Relaxed surfaces of Mn3Co4Ga (I4/mmm)

Miller indices refer to the conventional cell with roughly a = 4.0 Å, c = 11.5 Å. A slab's termination, or an adsorbate's site, needn't be the most stable one. Unless it was free, the lattice is the bulk crystal's, which may come from another functional.

A (100) slab (20 Co, 5 Ga and 15 Mn atoms, net moment 66.5 μB), relaxed in RPBE:
40
Lattice="4.0616 0 0 0 11.5886 0 0 0 22.4032" pbc="T T F"
Ga 2.031 0 7.038
Mn 2.031 2.848 7.109
Mn 2.031 8.74 7.109
Co 0 1.405 7.247
Co 0 4.321 7.164
Mn 2.031 5.794 7.181
Co 0 7.267 7.164
Co 0 10.184 7.247
Mn 0 2.906 9.14
Mn 0 8.682 9.14
Mn 0 0 9.209
Co 2.031 1.482 9.178
Co 2.031 4.291 9.191
Ga 0 5.794 9.194
Co 2.031 7.298 9.191
Co 2.031 10.107 9.178
Ga 2.031 0 11.202
Co 0 1.508 11.202
Mn 2.031 2.872 11.202
Co 0 4.285 11.202
Mn 2.031 5.794 11.202
Co 0 7.304 11.202
Mn 2.031 8.716 11.202
Co 0 10.081 11.202
Mn 0 0 13.194
Co 2.031 1.482 13.225
Co 2.031 4.291 13.213
Ga 0 5.794 13.209
Co 2.031 7.298 13.213
Co 2.031 10.107 13.225
Mn 0 2.906 13.263
Mn 0 8.682 13.263
Co 0 1.405 15.156
Co 0 4.321 15.239
Mn 2.031 5.794 15.222
Co 0 7.267 15.239
Co 0 10.184 15.156
Mn 2.031 2.848 15.295
Mn 2.031 8.74 15.295
Ga 2.031 0 15.365

A (100) slab with C added as an adsorbate (1 C, 40 Co, 10 Ga and 30 Mn atoms, net moment 130.3 μB), relaxed in RPBE with the first 48 atoms held:
81
Lattice="8.1232 0 0 0 11.5886 0 0 0 22.4032" pbc="T T F"
Ga 2.031 0 5.788
Ga 6.092 0 5.788
Mn 2.031 2.848 5.859
Mn 6.092 2.848 5.859
Co 0 4.321 5.914
Co 4.062 4.321 5.914
Mn 2.031 5.794 5.931
Mn 6.092 5.794 5.931
Co 0 7.267 5.914
Co 4.062 7.267 5.914
Mn 2.031 8.74 5.859
Mn 6.092 8.74 5.859
Co 0 1.405 5.997
Co 4.062 1.405 5.997
Co 0 10.184 5.997
Co 4.062 10.184 5.997
Co 2.031 1.482 7.928
Co 6.092 1.482 7.928
Mn 0 2.906 7.89
Mn 4.062 2.906 7.89
Co 2.031 4.291 7.941
Co 6.092 4.291 7.941
Ga 0 5.794 7.944
Ga 4.062 5.794 7.944
Co 2.031 7.298 7.941
Co 6.092 7.298 7.941
Mn 0 8.682 7.89
Mn 4.062 8.682 7.89
Co 2.031 10.107 7.928
Co 6.092 10.107 7.928
Mn 0 0 7.959
Mn 4.062 0 7.959
Ga 2.031 0 9.952
Ga 6.092 0 9.952
Co 0 1.508 9.952
Co 4.062 1.508 9.952
Mn 2.031 2.872 9.952
Mn 6.092 2.872 9.952
Co 0 4.285 9.952
Co 4.062 4.285 9.952
Mn 2.031 5.794 9.952
Mn 6.092 5.794 9.952
Co 0 7.304 9.952
Co 4.062 7.304 9.952
Mn 2.031 8.716 9.952
Mn 6.092 8.716 9.952
Co 0 10.081 9.952
Co 4.062 10.081 9.952
Mn 4.06 0 11.928
Mn 8.121 0 11.942
Co 2.032 1.475 11.975
Co 6.086 1.476 11.975
Mn 4.059 2.911 12.02
Mn 8.121 2.875 11.966
Co 2.015 4.285 11.999
Co 6.104 4.284 11.998
Ga 4.059 5.794 11.972
Ga 8.121 5.794 11.958
Co 2.015 7.304 11.999
Co 6.104 7.304 11.998
Mn 4.059 8.677 12.02
Mn 8.121 8.714 11.966
Co 2.032 10.113 11.975
Co 6.086 10.113 11.975
Co 4.057 1.368 13.889
Co 8.119 1.409 13.877
Co 4.057 10.22 13.889
Co 8.119 10.18 13.877
Co 8.118 4.114 13.981
Co 4.056 4.339 13.999
Co 4.056 7.25 13.999
Co 8.118 7.475 13.981
Ga 2.007 0 14.132
Ga 6.107 0 14.132
Mn 2.054 2.818 14.063
Mn 6.06 2.816 14.063
Mn 1.993 5.794 14.055
Mn 6.121 5.794 14.052
Mn 2.054 8.771 14.063
Mn 6.06 8.772 14.063
C 8.118 5.794 14.574

A (100) slab with C added as an adsorbate (1 C, 40 Co, 10 Ga and 30 Mn atoms, net moment 131.4 μB), relaxed in RPBE with the first 48 atoms held:
81
Lattice="8.1232 0 0 0 11.5886 0 0 0 22.4032" pbc="T T F"
Ga 2.031 0 5.788
Ga 6.092 0 5.788
Mn 2.031 2.848 5.859
Mn 6.092 2.848 5.859
Co 0 4.321 5.914
Co 4.062 4.321 5.914
Mn 2.031 5.794 5.931
Mn 6.092 5.794 5.931
Co 0 7.267 5.914
Co 4.062 7.267 5.914
Mn 2.031 8.74 5.859
Mn 6.092 8.74 5.859
Co 0 1.405 5.997
Co 4.062 1.405 5.997
Co 0 10.184 5.997
Co 4.062 10.184 5.997
Co 2.031 1.482 7.928
Co 6.092 1.482 7.928
Mn 0 2.906 7.89
Mn 4.062 2.906 7.89
Co 2.031 4.291 7.941
Co 6.092 4.291 7.941
Ga 0 5.794 7.944
Ga 4.062 5.794 7.944
Co 2.031 7.298 7.941
Co 6.092 7.298 7.941
Mn 0 8.682 7.89
Mn 4.062 8.682 7.89
Co 2.031 10.107 7.928
Co 6.092 10.107 7.928
Mn 0 0 7.959
Mn 4.062 0 7.959
Ga 2.031 0 9.952
Ga 6.092 0 9.952
Co 0 1.508 9.952
Co 4.062 1.508 9.952
Mn 2.031 2.872 9.952
Mn 6.092 2.872 9.952
Co 0 4.285 9.952
Co 4.062 4.285 9.952
Mn 2.031 5.794 9.952
Mn 6.092 5.794 9.952
Co 0 7.304 9.952
Co 4.062 7.304 9.952
Mn 2.031 8.716 9.952
Mn 6.092 8.716 9.952
Co 0 10.081 9.952
Co 4.062 10.081 9.952
Ga 4.067 5.824 11.893
Mn 4.067 11.562 11.893
Mn 0.007 0.001 11.956
Co 2.038 1.465 12.005
Co 6.099 1.463 12.006
Mn 0.006 2.907 12.025
Co 2.036 4.306 11.991
Co 6.102 4.308 11.989
Ga 0.008 5.796 11.972
Co 2.028 7.309 11.963
Co 6.107 7.307 11.963
Mn 0.005 8.687 11.996
Mn 4.068 8.68 12.002
Co 2.036 10.097 11.974
Co 6.1 10.098 11.974
Mn 4.07 2.904 12.062
Co 0.01 1.422 13.924
Co 4.072 7.258 13.941
Co 0.011 10.13 13.897
Co 4.072 10.185 13.877
Co 4.076 1.147 13.953
Co 0.009 4.311 14.022
Co 4.073 4.613 13.969
Mn 1.984 5.848 13.998
Mn 6.164 5.846 14.002
Co 0.011 7.337 13.981
Mn 2.062 2.841 14.085
Mn 6.086 2.846 14.079
Mn 2.076 8.737 14.057
Mn 6.069 8.736 14.056
Ga 1.984 11.543 14.149
Ga 6.163 11.54 14.153
C 4.076 2.895 14.343

A (100) slab with CO added as an adsorbate (1 C, 40 Co, 10 Ga, 30 Mn and 1 O atoms, net moment 132.3 μB), relaxed in RPBE with the first 48 atoms held:
82
Lattice="8.1232 0 0 0 11.5886 0 0 0 22.4032" pbc="T T F"
Ga 2.031 0 5.788
Ga 6.092 0 5.788
Mn 2.031 2.848 5.859
Mn 6.092 2.848 5.859
Co 0 4.321 5.914
Co 4.062 4.321 5.914
Mn 2.031 5.794 5.931
Mn 6.092 5.794 5.931
Co 0 7.267 5.914
Co 4.062 7.267 5.914
Mn 2.031 8.74 5.859
Mn 6.092 8.74 5.859
Co 0 1.405 5.997
Co 4.062 1.405 5.997
Co 0 10.184 5.997
Co 4.062 10.184 5.997
Co 2.031 1.482 7.928
Co 6.092 1.482 7.928
Mn 0 2.906 7.89
Mn 4.062 2.906 7.89
Co 2.031 4.291 7.941
Co 6.092 4.291 7.941
Ga 0 5.794 7.944
Ga 4.062 5.794 7.944
Co 2.031 7.298 7.941
Co 6.092 7.298 7.941
Mn 0 8.682 7.89
Mn 4.062 8.682 7.89
Co 2.031 10.107 7.928
Co 6.092 10.107 7.928
Mn 0 0 7.959
Mn 4.062 0 7.959
Ga 2.031 0 9.952
Ga 6.092 0 9.952
Co 0 1.508 9.952
Co 4.062 1.508 9.952
Mn 2.031 2.872 9.952
Mn 6.092 2.872 9.952
Co 0 4.285 9.952
Co 4.062 4.285 9.952
Mn 2.031 5.794 9.952
Mn 6.092 5.794 9.952
Co 0 7.304 9.952
Co 4.062 7.304 9.952
Mn 2.031 8.716 9.952
Mn 6.092 8.716 9.952
Co 0 10.081 9.952
Co 4.062 10.081 9.952
Mn 4.056 0 11.941
Ga 4.066 5.794 11.927
Mn 8.12 0 11.955
Co 2.026 1.485 11.979
Co 6.088 1.484 11.977
Mn 4.058 2.906 12.015
Mn 8.12 2.901 12.014
Co 2.023 4.295 11.973
Co 6.095 4.291 11.97
Ga 8.119 5.794 11.966
Co 2.023 7.293 11.973
Co 6.095 7.297 11.97
Mn 4.058 8.682 12.015
Mn 8.12 8.687 12.014
Co 2.026 10.103 11.979
Co 6.088 10.105 11.977
Co 4.048 1.39 13.907
Co 8.11 1.42 13.913
Co 4.048 10.199 13.907
Co 8.11 10.169 13.913
Mn 6.051 2.862 14.049
Co 8.105 4.289 13.993
Co 4.036 4.427 13.996
Mn 1.957 5.794 13.98
Mn 6.15 5.794 13.985
Co 4.036 7.162 13.996
Co 8.105 7.299 13.993
Mn 6.051 8.727 14.049
Ga 2.003 0 14.111
Ga 6.092 0 14.105
Mn 2.048 2.863 14.063
Mn 2.048 8.726 14.063
C 3.758 5.794 15.347
O 3.804 5.794 16.547

A (100) slab (40 Co, 10 Ga and 30 Mn atoms, net moment 133.2 μB), relaxed in RPBE with the first 48 atoms held:
80
Lattice="8.1232 0 0 0 11.5886 0 0 0 22.4032" pbc="T T F"
Ga 2.031 0 5.788
Ga 6.092 0 5.788
Mn 2.031 2.848 5.859
Mn 6.092 2.848 5.859
Co 0 4.321 5.914
Co 4.062 4.321 5.914
Mn 2.031 5.794 5.931
Mn 6.092 5.794 5.931
Co 0 7.267 5.914
Co 4.062 7.267 5.914
Mn 2.031 8.74 5.859
Mn 6.092 8.74 5.859
Co 0 1.405 5.997
Co 4.062 1.405 5.997
Co 0 10.184 5.997
Co 4.062 10.184 5.997
Co 2.031 1.482 7.928
Co 6.092 1.482 7.928
Mn 0 2.906 7.89
Mn 4.062 2.906 7.89
Co 2.031 4.291 7.941
Co 6.092 4.291 7.941
Ga 0 5.794 7.944
Ga 4.062 5.794 7.944
Co 2.031 7.298 7.941
Co 6.092 7.298 7.941
Mn 0 8.682 7.89
Mn 4.062 8.682 7.89
Co 2.031 10.107 7.928
Co 6.092 10.107 7.928
Mn 0 0 7.959
Mn 4.062 0 7.959
Ga 2.031 0 9.952
Ga 6.092 0 9.952
Co 0 1.508 9.952
Co 4.062 1.508 9.952
Mn 2.031 2.872 9.952
Mn 6.092 2.872 9.952
Co 0 4.285 9.952
Co 4.062 4.285 9.952
Mn 2.031 5.794 9.952
Mn 6.092 5.794 9.952
Co 0 7.304 9.952
Co 4.062 7.304 9.952
Mn 2.031 8.716 9.952
Mn 6.092 8.716 9.952
Co 0 10.081 9.952
Co 4.062 10.081 9.952
Mn 4.059 0 11.946
Mn 8.122 0 11.945
Co 2.028 1.484 11.976
Co 6.09 1.482 11.975
Mn 4.059 2.906 12.016
Mn 8.12 2.907 12.014
Co 2.028 4.291 11.963
Co 6.09 4.291 11.962
Ga 4.059 5.794 11.959
Ga 8.12 5.794 11.96
Co 2.028 7.298 11.963
Co 6.09 7.298 11.962
Mn 4.059 8.683 12.016
Mn 8.12 8.681 12.014
Co 2.028 10.105 11.976
Co 6.09 10.106 11.975
Co 4.056 1.398 13.91
Co 8.119 1.405 13.906
Co 4.056 10.19 13.91
Co 8.119 10.184 13.906
Mn 2.028 2.852 14.045
Mn 6.086 2.85 14.044
Co 4.057 4.324 13.992
Co 8.118 4.32 13.992
Mn 2.026 5.794 13.971
Mn 6.088 5.794 13.97
Co 4.057 7.265 13.992
Co 8.118 7.269 13.992
Mn 2.028 8.737 14.045
Mn 6.086 8.738 14.044
Ga 2.021 0 14.11
Ga 6.093 0 14.11
